Relaxed structures from a DFT study of Er in place of Al at the 180° domain wall on (10-10) in wurtzite AlN

They can include metastable forms and reference structures, such as a clean host or a free molecule. Learned potentials proposed many of the starting structures, and made any amorphous part.

The defect with the wall at one place (Al107ErN108), relaxed in r2SCAN+rVV10:
216
Lattice="9.9454 0 0 0 9.3111 0 -0.0006 1.5534 24.2525" pbc="T T T"
N 2.712 2.241 0.945
N 2.711 8.45 0.946
Al 4.631 2.242 0.952
N 7.683 2.242 0.95
Al 9.602 2.241 0.959
N 2.712 5.346 0.95
Al 4.632 5.346 0.957
N 7.68 5.346 0.959
Al 9.599 5.346 0.973
Al 4.631 8.45 0.952
N 7.683 8.449 0.951
Al 9.602 8.45 0.959
N 0.242 0.69 1.821
Al 2.129 0.69 1.806
N 5.214 0.69 1.818
Al 7.101 0.69 1.809
N 0.243 3.791 1.825
Al 2.129 3.793 1.808
N 5.213 3.792 1.819
Al 7.099 3.792 1.812
N 0.242 6.9 1.825
Al 2.129 6.898 1.808
N 5.213 6.899 1.819
Al 7.099 6.899 1.812
N 2.721 0.691 3.603
Al 4.616 0.691 3.611
N 7.693 0.691 3.606
Al 9.589 0.691 3.613
N 2.721 3.793 3.605
Al 4.616 3.793 3.612
N 7.693 3.793 3.608
Al 9.589 3.792 3.615
N 2.721 6.898 3.605
Al 4.616 6.898 3.613
N 7.693 6.899 3.608
Al 9.589 6.899 3.615
N 0.235 2.241 4.499
Al 2.13 2.242 4.49
N 5.207 2.242 4.498
Al 7.102 2.241 4.492
N 0.234 5.345 4.496
Al 2.13 5.345 4.489
N 5.207 5.345 4.496
Al 7.102 5.345 4.491
N 0.235 8.451 4.497
Al 2.13 8.45 4.489
N 5.207 8.45 4.497
Al 7.102 8.451 4.491
N 2.729 2.242 6.284
Al 4.615 2.242 6.295
N 7.701 2.242 6.285
Al 9.588 2.242 6.295
N 2.729 5.345 6.281
Al 4.615 5.345 6.293
N 7.701 5.345 6.284
Al 9.587 5.345 6.291
N 2.729 8.451 6.282
Al 4.615 8.451 6.293
N 7.7 8.45 6.284
Al 9.587 8.451 6.292
Al 2.145 0.69 7.148
Al 7.116 0.69 7.15
N 0.226 3.795 7.15
Al 2.145 3.794 7.147
Al 7.116 3.794 7.149
N 0.229 6.898 7.142
Al 2.148 6.898 7.142
Al 7.115 6.898 7.145
N 0.226 0.69 7.151
N 5.197 0.69 7.155
N 5.197 3.794 7.154
N 5.196 6.898 7.151
Al 0.322 0.689 9.025
N 2.242 0.69 9.025
Al 5.295 0.69 9.032
N 7.214 0.69 9.026
Al 0.322 3.796 9.024
N 2.242 3.795 9.024
Al 5.295 3.794 9.031
N 7.214 3.795 9.025
Al 0.324 6.898 9.012
N 2.243 6.898 9.019
Al 5.295 6.898 9.027
N 7.212 6.898 9.019
Al 2.824 2.243 9.885
N 4.711 2.243 9.898
Al 7.796 2.243 9.884
N 9.682 2.243 9.882
Al 2.826 5.348 9.882
N 4.711 5.348 9.894
Al 7.796 5.349 9.88
N 9.683 5.354 9.877
Al 2.826 8.448 9.883
N 4.711 8.448 9.895
Al 7.796 8.447 9.88
N 9.683 8.442 9.878
Al 0.334 2.243 11.671
N 2.23 2.243 11.682
Al 5.311 2.243 11.691
N 7.207 2.243 11.685
Al 5.309 5.349 11.687
Al 0.342 5.362 11.662
N 2.236 5.352 11.681
N 7.202 5.352 11.675
Al 0.342 8.434 11.663
N 2.236 8.445 11.681
Al 5.309 8.447 11.687
N 7.202 8.444 11.675
N 9.692 3.819 12.521
N 9.692 9.977 12.521
Al 2.819 3.796 12.57
N 4.715 3.797 12.574
Al 7.795 3.804 12.563
Al 2.822 6.898 12.582
N 4.72 6.898 12.585
Al 7.791 6.898 12.576
N 9.692 6.898 12.578
Al 2.819 10 12.57
N 4.715 9.999 12.574
Al 7.795 9.993 12.563
Al 0.332 3.813 14.299
Al 0.332 9.984 14.299
N 2.238 3.79 14.371
Al 5.312 3.813 14.361
N 7.192 3.822 14.352
Al 0.334 6.898 14.374
N 2.229 6.898 14.377
Al 5.31 6.898 14.377
N 7.211 6.898 14.372
N 2.238 10.007 14.371
Al 5.312 9.984 14.361
N 7.192 9.974 14.352
N 9.603 2.243 15.001
Al 2.891 2.243 15.25
Al 7.747 2.243 15.201
N 4.782 2.243 15.254
Al 2.816 5.345 15.274
N 4.712 5.349 15.274
Al 7.796 5.348 15.272
N 9.702 5.336 15.278
N 4.712 8.447 15.274
Al 7.796 8.448 15.272
Al 2.816 8.451 15.274
N 9.702 8.46 15.277
Er 0.278 2.243 17.056
N 2.461 2.243 17.068
Al 5.329 2.243 17.07
N 7.284 2.243 17.065
N 2.241 5.34 17.074
Al 0.337 5.386 17.089
Al 5.312 5.363 17.064
N 7.193 5.368 17.056
Al 0.337 8.411 17.089
Al 5.312 8.434 17.064
N 7.193 8.429 17.056
N 2.241 8.457 17.074
Al 2.893 3.811 17.981
N 4.784 3.809 17.982
Al 7.75 3.846 18.004
Al 2.821 6.899 17.976
N 4.713 6.899 17.976
Al 7.803 6.899 17.97
N 9.696 6.899 17.985
Al 2.893 9.986 17.981
N 4.784 9.988 17.982
Al 7.75 9.951 18.004
N 9.607 3.998 18.105
N 9.607 9.799 18.105
Al 0.332 3.839 19.822
N 2.24 3.799 19.762
Al 5.312 3.799 19.791
N 7.194 3.798 19.8
Al 0.328 6.899 19.786
N 2.23 6.899 19.768
Al 5.31 6.899 19.769
N 7.211 6.899 19.766
Al 0.332 9.958 19.822
N 2.24 9.998 19.762
Al 5.312 9.998 19.791
N 7.195 9.999 19.8
Al 2.821 2.243 20.657
N 4.713 2.243 20.668
Al 7.802 2.243 20.667
N 9.702 2.243 20.666
Al 2.825 5.352 20.665
N 4.718 5.353 20.671
Al 7.803 5.353 20.676
N 9.694 5.371 20.721
Al 2.825 8.445 20.665
N 4.718 8.445 20.671
Al 7.803 8.444 20.676
N 9.694 8.426 20.721
Al 0.339 2.243 22.473
N 2.226 2.243 22.453
Al 5.313 2.243 22.466
N 7.202 2.243 22.46
N 2.23 5.348 22.46
Al 5.311 5.349 22.47
Al 0.343 5.356 22.498
N 7.197 5.351 22.466
Al 0.343 8.442 22.498
N 2.23 8.45 22.46
Al 5.311 8.448 22.47
N 7.198 8.447 22.466
Al 2.812 3.794 23.321
N 4.731 3.795 23.327
Al 7.783 3.796 23.326
N 9.704 3.793 23.336
Al 2.815 6.899 23.327
N 4.73 6.899 23.333
Al 7.785 6.899 23.336
Al 2.812 10.004 23.321
N 4.731 10.003 23.327
Al 7.783 10.002 23.326
N 9.704 10.004 23.337
N 9.705 6.899 23.361

The defect with the wall at one place (Al107ErN108), relaxed in r2SCAN+rVV10:
216
Lattice="9.9454 0 0 0 9.3111 0 -0.0006 1.5534 24.2525" pbc="T T T"
N 2.729 2.241 0.927
Al 4.645 2.241 0.935
N 7.697 2.241 0.927
Al 9.616 2.241 0.92
N 2.727 5.345 0.934
Al 4.645 5.345 0.94
N 7.698 5.344 0.933
Al 9.618 5.343 0.933
N 2.727 8.449 0.933
Al 4.645 8.449 0.939
N 7.698 8.449 0.933
Al 9.618 8.45 0.932
N 0.257 0.697 1.786
Al 2.144 0.692 1.788
N 5.229 0.691 1.803
Al 7.114 0.691 1.79
N 0.257 3.785 1.786
Al 2.144 3.79 1.788
N 5.229 3.792 1.803
Al 7.114 3.791 1.791
N 0.258 6.897 1.79
Al 2.144 6.897 1.792
N 5.229 6.897 1.806
Al 7.116 6.897 1.793
N 2.738 0.696 3.583
Al 4.631 0.693 3.595
N 7.704 0.695 3.589
Al 9.598 0.705 3.571
N 2.738 3.787 3.584
Al 4.631 3.79 3.595
N 7.704 3.788 3.589
Al 9.598 3.777 3.571
N 2.733 6.897 3.593
Al 4.629 6.897 3.599
N 7.71 6.897 3.591
Al 9.606 6.897 3.579
N 0.248 5.32 4.429
N 0.248 8.473 4.429
N 0.248 2.241 4.486
Al 2.149 2.241 4.484
N 5.22 2.241 4.493
Al 7.118 2.241 4.49
Al 2.144 5.336 4.472
N 5.225 5.342 4.482
Al 7.121 5.343 4.479
Al 2.144 8.458 4.472
N 5.225 8.451 4.482
Al 7.121 8.45 4.479
Al 9.607 5.327 6.207
Al 9.607 8.467 6.207
N 2.729 2.241 6.28
Al 4.63 2.241 6.285
N 7.711 2.241 6.285
Al 9.606 2.241 6.282
N 2.747 5.317 6.26
Al 4.628 5.327 6.269
N 7.702 5.35 6.28
N 7.702 8.444 6.28
N 2.747 8.477 6.26
Al 4.628 8.467 6.269
N 0.337 6.897 6.909
Al 2.192 6.897 7.109
N 0.238 0.679 7.186
Al 2.144 0.691 7.18
N 5.228 0.693 7.183
Al 7.124 0.689 7.182
N 0.238 3.803 7.186
Al 2.144 3.792 7.18
N 5.228 3.79 7.183
Al 7.123 3.795 7.182
N 5.157 6.897 7.162
Al 7.049 6.897 7.158
N 2.747 0.711 8.965
Al 4.628 0.706 8.973
N 7.698 0.683 8.982
Al 9.603 0.729 8.998
N 2.747 3.772 8.964
Al 4.628 3.777 8.973
N 7.699 3.8 8.982
Al 9.603 3.754 8.998
N 2.655 6.897 8.973
Al 4.61 6.897 8.978
N 7.479 6.897 8.976
Er 9.662 6.897 8.964
N 0.243 2.242 9.893
Al 2.137 2.242 9.879
N 5.226 2.242 9.884
Al 7.119 2.242 9.884
Al 2.189 5.294 9.913
N 5.156 5.331 9.891
Al 7.047 5.329 9.89
Al 2.189 8.5 9.913
N 5.156 8.464 9.891
Al 7.047 8.465 9.89
N 0.332 5.142 10.014
N 0.332 8.652 10.014
N 2.728 2.242 11.675
Al 4.63 2.242 11.677
N 7.71 2.242 11.676
Al 9.611 2.242 11.694
N 2.745 5.342 11.709
Al 4.628 5.341 11.699
N 7.699 5.341 11.67
Al 9.607 5.301 11.731
N 2.745 8.452 11.709
Al 4.628 8.453 11.699
N 7.699 8.454 11.67
Al 9.607 8.493 11.731
N 0.245 3.769 12.629
Al 2.137 3.788 12.585
N 5.221 3.788 12.58
Al 7.114 3.788 12.573
N 0.237 6.897 12.575
Al 2.138 6.897 12.575
N 5.226 6.897 12.576
Al 7.119 6.897 12.566
N 0.245 10.025 12.629
Al 2.137 10.007 12.584
N 5.222 10.007 12.579
Al 7.114 10.006 12.573
N 2.742 3.79 14.375
Al 4.628 3.791 14.378
N 7.709 3.793 14.368
Al 9.596 3.785 14.406
N 2.738 6.897 14.369
Al 4.627 6.897 14.374
N 7.713 6.897 14.361
Al 9.6 6.897 14.381
N 2.742 10.005 14.375
Al 4.628 10.004 14.378
N 7.709 10.002 14.368
Al 9.596 10.01 14.406
Al 2.155 2.242 15.244
N 5.209 2.242 15.242
Al 7.125 2.242 15.235
N 0.236 5.347 15.245
Al 2.156 5.345 15.235
N 5.209 5.346 15.236
Al 7.127 5.347 15.23
N 0.236 8.448 15.245
N 5.209 8.449 15.236
Al 7.127 8.448 15.229
Al 2.156 8.45 15.235
N 0.234 2.242 15.269
Al 0.341 2.242 17.134
N 2.26 2.242 17.12
Al 5.308 2.242 17.117
N 7.228 2.242 17.111
Al 0.338 5.347 17.12
N 2.257 5.346 17.111
Al 5.309 5.346 17.113
N 7.229 5.346 17.106
Al 0.338 8.448 17.119
N 2.257 8.45 17.111
Al 5.309 8.449 17.113
N 7.229 8.449 17.106
Al 2.841 3.796 17.973
N 4.727 3.795 17.98
Al 7.811 3.795 17.969
N 9.698 3.797 17.986
Al 2.839 6.898 17.969
N 4.726 6.898 17.978
Al 7.811 6.898 17.967
N 9.698 6.898 17.982
Al 2.841 10 17.973
N 4.727 10 17.98
Al 7.811 10 17.969
N 9.698 9.998 17.986
Al 0.351 3.796 19.776
N 2.247 3.795 19.769
Al 5.324 3.795 19.773
N 7.219 3.795 19.766
Al 0.351 6.899 19.774
N 2.247 6.898 19.766
Al 5.324 6.898 19.772
N 7.219 6.898 19.764
Al 0.351 10 19.776
N 2.247 10 19.769
Al 5.324 10.001 19.773
N 7.219 10.001 19.766
Al 7.81 2.242 20.649
Al 7.81 5.347 20.65
Al 2.837 2.242 20.652
N 4.733 2.242 20.657
N 9.705 2.242 20.657
Al 2.838 5.347 20.652
N 4.733 5.347 20.658
N 9.705 5.348 20.658
Al 2.838 8.449 20.653
N 4.733 8.449 20.659
Al 7.81 8.449 20.651
N 9.705 8.449 20.66
N 2.239 2.242 22.445
N 7.21 2.241 22.442
N 2.239 5.347 22.445
N 7.21 5.348 22.442
N 2.239 8.45 22.446
N 7.211 8.45 22.444
Al 0.352 2.242 22.452
Al 5.325 2.242 22.454
Al 0.352 5.347 22.452
Al 5.325 5.347 22.454
Al 0.352 8.45 22.455
Al 5.325 8.45 22.456
Al 2.825 3.795 23.306
N 4.744 3.794 23.312
Al 7.792 3.795 23.303
N 9.711 3.794 23.302
Al 2.824 6.898 23.31
N 4.743 6.898 23.316
Al 7.795 6.898 23.308
N 9.713 6.898 23.311
Al 2.824 10.002 23.31
N 4.743 10.002 23.315
Al 7.795 10.002 23.308
N 9.713 10.002 23.31

The defect with the wall at one place (Al107ErN108), relaxed in r2SCAN+rVV10:
216
Lattice="9.9454 0 0 0 9.3111 0 -0.0006 1.5534 24.2525" pbc="T T T"
N 2.714 2.241 0.935
Al 4.633 2.242 0.94
N 7.686 2.241 0.936
Al 9.605 2.241 0.938
N 2.714 5.347 0.935
Al 4.633 5.347 0.94
N 7.686 5.347 0.936
Al 9.605 5.348 0.939
N 2.714 8.45 0.937
Al 4.633 8.449 0.942
N 7.686 8.449 0.938
Al 9.605 8.449 0.942
N 0.245 0.691 1.803
Al 2.131 0.691 1.795
N 5.217 0.691 1.806
Al 7.104 0.69 1.796
N 0.245 3.794 1.795
Al 2.132 3.794 1.791
N 5.217 3.794 1.802
Al 7.103 3.794 1.792
N 0.245 6.897 1.804
Al 2.131 6.897 1.795
N 5.217 6.897 1.806
Al 7.104 6.898 1.797
N 2.724 0.691 3.593
Al 4.62 0.691 3.599
N 7.697 0.691 3.594
Al 9.593 0.692 3.596
N 2.726 3.794 3.587
Al 4.62 3.794 3.595
N 7.696 3.794 3.587
Al 9.591 3.794 3.583
N 2.724 6.897 3.593
Al 4.62 6.898 3.6
N 7.697 6.897 3.594
Al 9.593 6.897 3.596
N 0.239 2.25 4.469
Al 2.134 2.246 4.475
N 5.211 2.244 4.483
Al 7.105 2.244 4.475
N 0.238 5.338 4.469
Al 2.134 5.343 4.475
N 5.211 5.344 4.483
Al 7.105 5.344 4.475
N 0.236 8.45 4.477
Al 2.13 8.45 4.475
N 5.214 8.45 4.483
Al 7.11 8.45 4.481
Al 4.619 2.249 6.279
N 7.703 2.246 6.268
N 2.736 2.252 6.269
Al 9.59 2.254 6.26
N 2.736 5.337 6.27
Al 4.619 5.339 6.279
N 7.703 5.343 6.268
Al 9.59 5.335 6.26
N 2.736 8.45 6.266
Al 4.619 8.45 6.277
N 7.704 8.45 6.282
Al 9.595 8.45 6.279
N 0.252 0.712 7.088
Al 2.163 0.695 7.126
N 5.19 0.694 7.138
Al 7.111 0.698 7.134
N 0.222 3.794 7.148
Al 2.143 3.794 7.145
Al 7.122 3.794 7.145
N 0.252 6.877 7.088
Al 2.163 6.894 7.126
N 5.19 6.895 7.138
Al 7.111 6.891 7.134
N 5.203 3.794 7.152
Al 0.309 0.712 8.947
Al 0.309 6.877 8.947
N 2.241 0.686 9.015
Al 5.29 0.71 9.015
N 7.188 0.721 9.009
Al 0.315 3.795 9.029
N 2.231 3.795 9.027
Al 5.295 3.795 9.03
N 7.219 3.795 9.024
N 2.241 6.904 9.015
Al 5.29 6.88 9.015
N 7.188 6.868 9.009
N 9.583 8.45 9.606
Al 7.742 8.45 9.815
Al 2.812 2.241 9.89
N 4.698 2.248 9.901
Al 7.792 2.245 9.894
N 9.688 2.232 9.906
Al 2.812 5.348 9.89
N 4.698 5.342 9.901
Al 7.792 5.344 9.894
N 9.688 5.357 9.905
Al 2.883 8.45 9.864
N 4.765 8.45 9.88
N 2.236 2.236 11.698
Al 0.335 2.281 11.719
Al 5.308 2.259 11.694
N 7.187 2.264 11.684
Al 0.335 5.308 11.719
Al 5.308 5.33 11.694
N 7.187 5.326 11.684
N 2.236 5.354 11.698
Er 0.27 8.45 11.668
N 2.451 8.45 11.69
Al 5.327 8.45 11.696
N 7.279 8.45 11.688
Al 2.814 3.795 12.598
N 4.707 3.795 12.6
Al 7.796 3.795 12.595
N 9.691 3.795 12.608
Al 7.745 6.848 12.628
Al 2.884 6.884 12.604
N 4.777 6.885 12.605
Al 2.884 10.017 12.604
N 4.777 10.016 12.605
Al 7.745 10.052 12.628
N 9.604 0.89 12.727
N 9.604 6.7 12.727
Al 0.325 3.795 14.408
N 2.226 3.795 14.392
Al 5.306 3.795 14.392
N 7.207 3.795 14.392
Al 0.33 6.856 14.444
N 2.236 6.895 14.386
Al 5.308 6.895 14.413
N 7.19 6.896 14.424
Al 0.33 10.045 14.444
N 2.236 10.007 14.386
Al 5.308 10.006 14.413
N 7.19 10.005 14.424
Al 2.818 2.248 15.294
N 4.714 2.249 15.295
Al 7.795 2.249 15.305
N 9.69 2.267 15.342
Al 2.818 5.342 15.294
N 4.713 5.341 15.295
Al 7.795 5.341 15.305
N 9.69 5.324 15.343
Al 2.814 8.451 15.287
N 4.709 8.45 15.292
Al 7.795 8.451 15.296
N 9.698 8.45 15.291
N 2.234 2.245 17.088
Al 5.305 2.246 17.087
N 7.201 2.247 17.092
Al 0.336 2.253 17.113
Al 0.336 5.338 17.113
N 2.234 5.346 17.088
Al 5.305 5.345 17.087
N 7.201 5.344 17.092
Al 0.333 8.451 17.09
N 2.23 8.451 17.081
Al 5.307 8.451 17.083
N 7.206 8.451 17.087
Al 2.824 3.795 17.983
N 4.718 3.795 17.982
Al 7.793 3.795 17.988
N 9.689 3.795 18.008
Al 2.822 6.9 17.977
N 4.718 6.9 17.977
Al 7.793 6.898 17.98
N 9.691 6.9 17.985
Al 2.822 10.002 17.977
N 4.718 10.002 17.977
Al 7.793 10.004 17.98
N 9.691 10.001 17.985
Al 0.335 3.795 19.788
N 2.233 3.795 19.773
Al 5.306 3.795 19.773
N 7.203 3.795 19.776
Al 0.334 6.901 19.775
N 2.233 6.9 19.768
Al 5.307 6.899 19.769
N 7.205 6.899 19.771
Al 0.334 10.001 19.775
N 2.233 10.002 19.768
Al 5.307 10.003 19.769
N 7.205 10.003 19.77
Al 2.826 2.242 20.657
N 4.719 2.242 20.662
Al 7.797 2.242 20.659
N 9.692 2.24 20.668
Al 2.826 5.348 20.657
N 4.719 5.348 20.662
Al 7.797 5.348 20.659
N 9.692 5.35 20.668
Al 2.825 8.451 20.656
N 4.719 8.451 20.66
Al 7.797 8.451 20.657
N 9.692 8.451 20.665
N 2.227 2.243 22.449
N 2.226 5.348 22.449
N 2.226 8.451 22.448
N 7.198 8.452 22.448
Al 0.34 2.242 22.462
Al 5.312 2.243 22.458
N 7.198 2.243 22.45
Al 0.339 5.349 22.462
Al 5.312 5.348 22.458
N 7.198 5.348 22.45
Al 0.339 8.451 22.459
Al 5.312 8.451 22.457
Al 2.811 3.795 23.312
N 4.73 3.795 23.317
Al 7.783 3.795 23.312
N 9.702 3.795 23.317
Al 2.811 6.9 23.312
N 4.73 6.9 23.317
Al 7.783 6.9 23.313
N 9.702 6.901 23.318
Al 2.811 10.002 23.314
N 4.73 10.002 23.318
Al 7.783 10.002 23.314
N 9.702 10.002 23.32

The defect with the wall at one place (Al107ErN108), relaxed in r2SCAN+rVV10:
216
Lattice="9.9454 0 0 0 9.3111 0 -0.0006 1.5534 24.2525" pbc="T T T"
N 2.716 2.241 0.934
Al 4.634 2.241 0.94
N 7.688 2.241 0.936
Al 9.607 2.241 0.936
N 2.716 5.347 0.935
Al 4.635 5.346 0.941
N 7.687 5.347 0.936
Al 9.607 5.347 0.937
N 2.716 8.449 0.937
Al 4.635 8.449 0.942
N 7.688 8.449 0.939
Al 9.607 8.449 0.941
N 0.248 0.691 1.8
Al 2.135 0.69 1.795
N 5.22 0.69 1.806
Al 7.106 0.69 1.797
N 0.248 3.794 1.791
Al 2.135 3.794 1.791
N 5.219 3.794 1.804
Al 7.105 3.794 1.793
N 0.248 6.897 1.801
Al 2.135 6.897 1.795
N 5.22 6.897 1.807
Al 7.106 6.898 1.798
N 2.73 0.691 3.591
Al 4.624 0.69 3.599
N 7.702 0.691 3.593
Al 9.597 0.692 3.591
N 2.731 3.794 3.585
Al 4.623 3.794 3.596
N 7.699 3.794 3.587
Al 9.594 3.794 3.577
N 2.73 6.897 3.591
Al 4.624 6.898 3.599
N 7.702 6.897 3.594
Al 9.597 6.896 3.591
Al 2.143 2.246 4.477
N 5.216 2.243 4.485
Al 7.112 2.244 4.48
N 0.245 2.251 4.463
N 0.245 5.337 4.463
Al 2.143 5.342 4.477
N 5.216 5.345 4.485
Al 7.112 5.344 4.481
N 0.245 8.45 4.469
Al 2.142 8.45 4.479
N 5.218 8.45 4.487
Al 7.117 8.45 4.484
Al 9.599 2.261 6.247
Al 9.599 5.328 6.247
N 2.737 2.249 6.268
Al 4.632 2.244 6.279
N 7.701 2.248 6.272
N 2.737 5.339 6.268
Al 4.632 5.344 6.279
N 7.701 5.34 6.273
N 2.733 8.45 6.272
Al 4.632 8.45 6.279
N 7.711 8.45 6.278
Al 9.611 8.45 6.26
N 0.252 0.72 7.103
N 0.252 6.869 7.103
Al 2.145 0.698 7.15
N 5.224 0.69 7.17
Al 7.116 0.693 7.16
N 0.243 3.794 7.171
Al 2.14 3.794 7.165
N 5.218 3.794 7.177
Al 7.112 3.794 7.171
Al 2.145 6.89 7.15
N 5.224 6.899 7.17
Al 7.116 6.895 7.16
N 2.762 0.707 8.94
Al 9.608 0.719 8.881
N 2.762 6.882 8.94
Al 9.608 6.869 8.881
Al 4.641 0.695 8.97
N 7.716 0.7 8.958
N 2.729 3.794 8.964
Al 4.617 3.794 8.971
N 7.713 3.794 8.968
Al 9.601 3.794 8.975
Al 4.641 6.894 8.97
N 7.716 6.889 8.958
N 0.306 8.45 9.548
N 0.234 2.231 9.844
Al 2.159 2.236 9.833
N 5.2 2.246 9.838
Al 7.121 2.247 9.84
N 5.2 5.343 9.838
Al 7.121 5.342 9.84
N 0.234 5.358 9.844
Al 2.159 5.353 9.833
Al 2.192 8.45 9.773
N 5.237 8.45 9.847
Al 7.143 8.45 9.821
N 2.253 2.242 11.715
Al 0.331 2.287 11.74
Al 5.281 2.256 11.719
N 7.182 2.266 11.717
Al 0.331 5.302 11.74
N 2.253 5.348 11.715
Al 5.281 5.333 11.719
N 7.182 5.324 11.717
Er 0.096 8.45 11.682
N 2.35 8.45 11.654
Al 5.313 8.45 11.725
N 7.326 8.45 11.729
Al 2.817 3.795 12.595
N 4.697 3.795 12.605
Al 7.798 3.795 12.593
N 9.682 3.795 12.608
Al 2.844 6.904 12.574
N 4.742 6.897 12.603
Al 2.844 9.996 12.574
N 4.742 10.004 12.603
N 9.589 0.924 12.749
N 9.589 6.665 12.749
Al 7.738 6.822 12.652
Al 7.737 10.078 12.652
Al 0.317 3.795 14.413
N 2.216 3.795 14.39
Al 5.303 3.795 14.398
N 7.202 3.795 14.395
N 2.229 6.897 14.38
Al 5.286 6.896 14.417
N 7.169 6.893 14.435
N 2.228 10.004 14.38
Al 5.286 10.005 14.417
N 7.169 10.008 14.435
Al 0.328 6.852 14.453
Al 0.328 10.049 14.453
Al 2.807 2.248 15.288
N 4.703 2.25 15.295
Al 7.786 2.25 15.312
Al 2.807 5.342 15.289
N 4.703 5.339 15.295
Al 7.786 5.34 15.312
Al 2.801 8.45 15.285
N 4.696 8.45 15.296
Al 7.78 8.45 15.3
N 9.684 8.45 15.289
N 9.681 2.268 15.351
N 9.681 5.322 15.351
N 2.227 2.244 17.087
Al 5.296 2.245 17.088
N 7.191 2.247 17.098
Al 0.33 2.253 17.118
Al 0.33 5.337 17.118
N 2.227 5.346 17.087
Al 5.296 5.345 17.088
N 7.192 5.343 17.098
Al 0.323 8.45 17.09
N 2.22 8.45 17.08
Al 5.298 8.45 17.085
N 7.197 8.45 17.092
Al 2.817 3.795 17.981
N 4.711 3.795 17.983
Al 7.786 3.795 17.992
N 9.682 3.795 18.012
Al 2.814 6.9 17.976
N 4.71 6.899 17.978
Al 7.786 6.897 17.983
N 9.683 6.9 17.987
Al 2.814 10.001 17.976
N 4.71 10.002 17.978
Al 7.786 10.004 17.983
N 9.683 10.001 17.987
Al 0.331 3.795 19.79
N 2.229 3.795 19.773
Al 5.301 3.795 19.774
N 7.198 3.795 19.78
Al 0.329 6.901 19.776
N 2.228 6.899 19.768
Al 5.302 6.899 19.77
N 7.199 6.899 19.773
Al 0.329 10.001 19.776
N 2.228 10.002 19.768
Al 5.302 10.002 19.77
N 7.199 10.003 19.773
Al 2.822 2.242 20.657
N 4.715 2.242 20.662
Al 7.793 2.242 20.661
N 9.688 2.24 20.669
Al 2.822 5.348 20.657
N 4.715 5.348 20.662
Al 7.793 5.348 20.661
N 9.688 5.35 20.669
Al 2.821 8.451 20.656
N 4.715 8.451 20.661
Al 7.793 8.451 20.659
N 9.688 8.451 20.666
N 2.225 2.242 22.449
N 2.225 5.348 22.45
N 2.225 8.451 22.448
N 7.196 8.451 22.45
Al 0.338 2.241 22.462
Al 5.31 2.243 22.458
N 7.196 2.242 22.452
Al 0.338 5.349 22.462
Al 5.31 5.348 22.458
N 7.196 5.348 22.452
Al 0.338 8.451 22.459
Al 5.31 8.451 22.457
Al 2.811 3.795 23.312
N 4.729 3.795 23.317
Al 7.781 3.795 23.313
N 9.701 3.795 23.315
Al 2.811 6.9 23.312
N 4.729 6.9 23.317
Al 7.781 6.9 23.313
N 9.7 6.901 23.316
Al 2.811 10.002 23.314
N 4.729 10.002 23.318
Al 7.782 10.002 23.315
N 9.701 10.002 23.319
